Relaxed surfaces of LiNbO2 (P63/mmc)

Miller indices refer to the conventional cell with roughly a = 2.9 Å, c = 10.5 Å. A slab's termination, or an adsorbate's site, needn't be the most stable one. Unless it was free, the lattice is the bulk crystal's, which may come from another functional.

A (0001) slab with H added as an adsorbate (1 H, 8 Li, 8 Nb and 16 O atoms, net moment 0.8 μB), relaxed in r2SCAN with the first 22 atoms held:
33
Lattice="2.9032 5.0285 0 -2.9032 5.0285 0 0 0 25.2162" pbc="T T F"
Li 0 0.034 6.535
Li 0 5.062 6.535
O -1.452 4.235 7.392
O 1.452 4.235 7.392
O 0 1.643 7.469
O 0 6.672 7.469
Nb 0 3.341 8.721
Nb 0 8.37 8.721
Nb -1.452 5.877 8.777
Nb 1.452 5.877 8.777
O 0 1.692 10.086
O -1.452 4.176 10.06
O 1.452 4.176 10.06
O 0 6.72 10.086
Li -1.452 2.534 11.354
Li 1.452 2.534 11.354
Li 0 5.009 11.363
Li 0 10.038 11.363
O -1.452 5.851 12.63
O 1.452 5.851 12.63
O 0 3.367 12.657
O 0 8.396 12.657
Nb 0 1.668 13.931
Nb 0 6.697 13.944
Nb -1.453 4.197 13.993
Nb 1.453 4.198 13.993
O 0 3.309 15.22
O -1.457 5.91 15.185
O 1.458 5.91 15.185
O -0.001 8.327 15.255
Li -1.286 2.412 16.544
Li 1.282 2.406 16.543
H -0.002 2.206 17.732

A (0001) slab with H added as an adsorbate (1 H, 8 Li, 8 Nb and 16 O atoms, net moment 1 μB), relaxed in r2SCAN with the first 22 atoms held:
33
Lattice="2.9032 5.0285 0 -2.9032 5.0285 0 0 0 25.2162" pbc="T T F"
Li 0 0.034 6.535
Li 0 5.062 6.535
O -1.452 4.235 7.392
O 1.452 4.235 7.392
O 0 1.643 7.469
O 0 6.672 7.469
Nb 0 3.341 8.721
Nb 0 8.37 8.721
Nb -1.452 5.877 8.777
Nb 1.452 5.877 8.777
O 0 1.692 10.086
O -1.452 4.176 10.06
O 1.452 4.176 10.06
O 0 6.72 10.086
Li -1.452 2.534 11.354
Li 1.452 2.534 11.354
Li 0 5.009 11.363
Li 0 10.038 11.363
O -1.452 5.851 12.63
O 1.452 5.851 12.63
O 0 3.367 12.657
O 0 8.396 12.657
Nb -0.006 1.677 13.965
Nb -1.451 4.186 13.977
Nb 1.452 4.193 13.957
Nb 0.006 6.706 13.965
O 0.006 3.353 15.294
O -1.451 5.87 15.314
O 1.451 5.862 15.29
O -0.006 8.382 15.294
H -1.447 5.881 16.305
Li 1.451 7.537 16.37
Li 1.45 4.189 16.549

A (0001) slab (8 Li, 8 Nb and 16 O atoms), relaxed in r2SCAN with the first 22 atoms held:
32
Lattice="2.9032 5.0285 0 -2.9032 5.0285 0 0 0 25.2162" pbc="T T F"
Li 0 0.034 6.535
Li 0 5.062 6.535
O -1.452 4.235 7.392
O 1.452 4.235 7.392
O 0 1.643 7.469
O 0 6.672 7.469
Nb 0 3.341 8.721
Nb 0 8.37 8.721
Nb -1.452 5.877 8.777
Nb 1.452 5.877 8.777
O 0 1.692 10.086
O -1.452 4.176 10.06
O 1.452 4.176 10.06
O 0 6.72 10.086
Li -1.452 2.534 11.354
Li 1.452 2.534 11.354
Li 0 5.009 11.363
Li 0 10.038 11.363
O -1.452 5.851 12.63
O 1.452 5.851 12.63
O 0 3.367 12.657
O 0 8.396 12.657
Nb 0 1.666 13.939
Nb 0 6.694 13.939
Nb -1.452 4.201 13.995
Nb 1.452 4.201 13.995
O -1.452 5.9 15.247
O 1.451 5.9 15.247
O 0 3.307 15.324
O 0 8.336 15.324
Li -1.452 7.51 16.183
Li 1.451 7.509 16.183

A (0001) slab with H added as an adsorbate (1 H, 8 Li, 8 Nb and 16 O atoms, net moment 1 μB), relaxed in HSE06+D4 with the first 22 atoms held:
33
Lattice="2.9032 5.0285 0 -2.9032 5.0285 0 0 0 25.2162" pbc="T T F"
Li 0 0.034 6.535
Li 0 5.062 6.535
O -1.452 4.235 7.392
O 1.452 4.235 7.392
O 0 1.643 7.469
O 0 6.672 7.469
Nb 0 3.341 8.721
Nb 0 8.37 8.721
Nb -1.452 5.877 8.777
Nb 1.452 5.877 8.777
O 0 1.692 10.086
O -1.452 4.176 10.06
O 1.452 4.176 10.06
O 0 6.72 10.086
Li -1.452 2.534 11.354
Li 1.452 2.534 11.354
Li 0 5.009 11.363
Li 0 10.038 11.363
O -1.452 5.851 12.63
O 1.452 5.851 12.63
O 0 3.367 12.657
O 0 8.396 12.657
Nb 0.022 1.662 13.929
Nb -0.024 6.688 13.916
Nb -1.449 4.223 13.987
Nb 1.452 4.194 13.969
O -1.453 5.906 15.143
O 0.008 3.302 15.207
O 1.445 5.931 15.16
O 0.011 8.327 15.187
Li 1.433 2.56 16.537
Li 1.008 7.153 16.655
H -0.325 7.138 17.723

A (0001) slab (8 Li, 8 Nb and 16 O atoms), relaxed in HSE06+D4 with the first 22 atoms held:
32
Lattice="2.9032 5.0285 0 -2.9032 5.0285 0 0 0 25.2162" pbc="T T F"
Li 0 0.034 6.535
Li 0 5.062 6.535
O -1.452 4.235 7.392
O 1.452 4.235 7.392
O 0 1.643 7.469
O 0 6.672 7.469
Nb 0 3.341 8.721
Nb 0 8.37 8.721
Nb -1.452 5.877 8.777
Nb 1.452 5.877 8.777
O 0 1.692 10.086
O -1.452 4.176 10.06
O 1.452 4.176 10.06
O 0 6.72 10.086
Li -1.452 2.534 11.354
Li 1.452 2.534 11.354
Li 0 5.009 11.363
Li 0 10.038 11.363
O -1.452 5.851 12.63
O 1.452 5.851 12.63
O 0 3.367 12.657
O 0 8.396 12.657
Nb 0 1.665 13.917
Nb 0 6.694 13.917
Nb -1.452 4.202 13.974
Nb 1.452 4.202 13.974
O -1.452 5.902 15.206
O 1.452 5.902 15.206
O 0 3.305 15.283
O 0 8.333 15.283
Li -1.452 7.507 16.13
Li 1.452 7.507 16.13

A (0001) slab with H added as an adsorbate (1 H, 8 Li, 8 Nb and 16 O atoms), relaxed in HSE06+D4 with the first 22 atoms held:
33
Lattice="2.9032 5.0285 0 -2.9032 5.0285 0 0 0 25.2162" pbc="T T F"
Li 0 0.034 6.535
Li 0 5.062 6.535
O -1.452 4.235 7.392
O 1.452 4.235 7.392
O 0 1.643 7.469
O 0 6.672 7.469
Nb 0 3.341 8.721
Nb 0 8.37 8.721
Nb -1.452 5.877 8.777
Nb 1.452 5.877 8.777
O 0 1.692 10.086
O -1.452 4.176 10.06
O 1.452 4.176 10.06
O 0 6.72 10.086
Li -1.452 2.534 11.354
Li 1.452 2.534 11.354
Li 0 5.009 11.363
Li 0 10.038 11.363
O -1.452 5.851 12.63
O 1.452 5.851 12.63
O 0 3.367 12.657
O 0 8.396 12.657
Nb -0.009 1.662 13.921
Nb -0.01 6.689 13.908
Nb -1.458 4.189 13.972
Nb 1.444 4.189 13.97
O -1.445 5.916 15.135
O 1.448 5.917 15.138
O 0.007 3.303 15.203
O 0.004 8.338 15.174
Li -1.314 7.418 16.517
Li 1.223 7.358 16.544
H -0.062 7.177 17.682
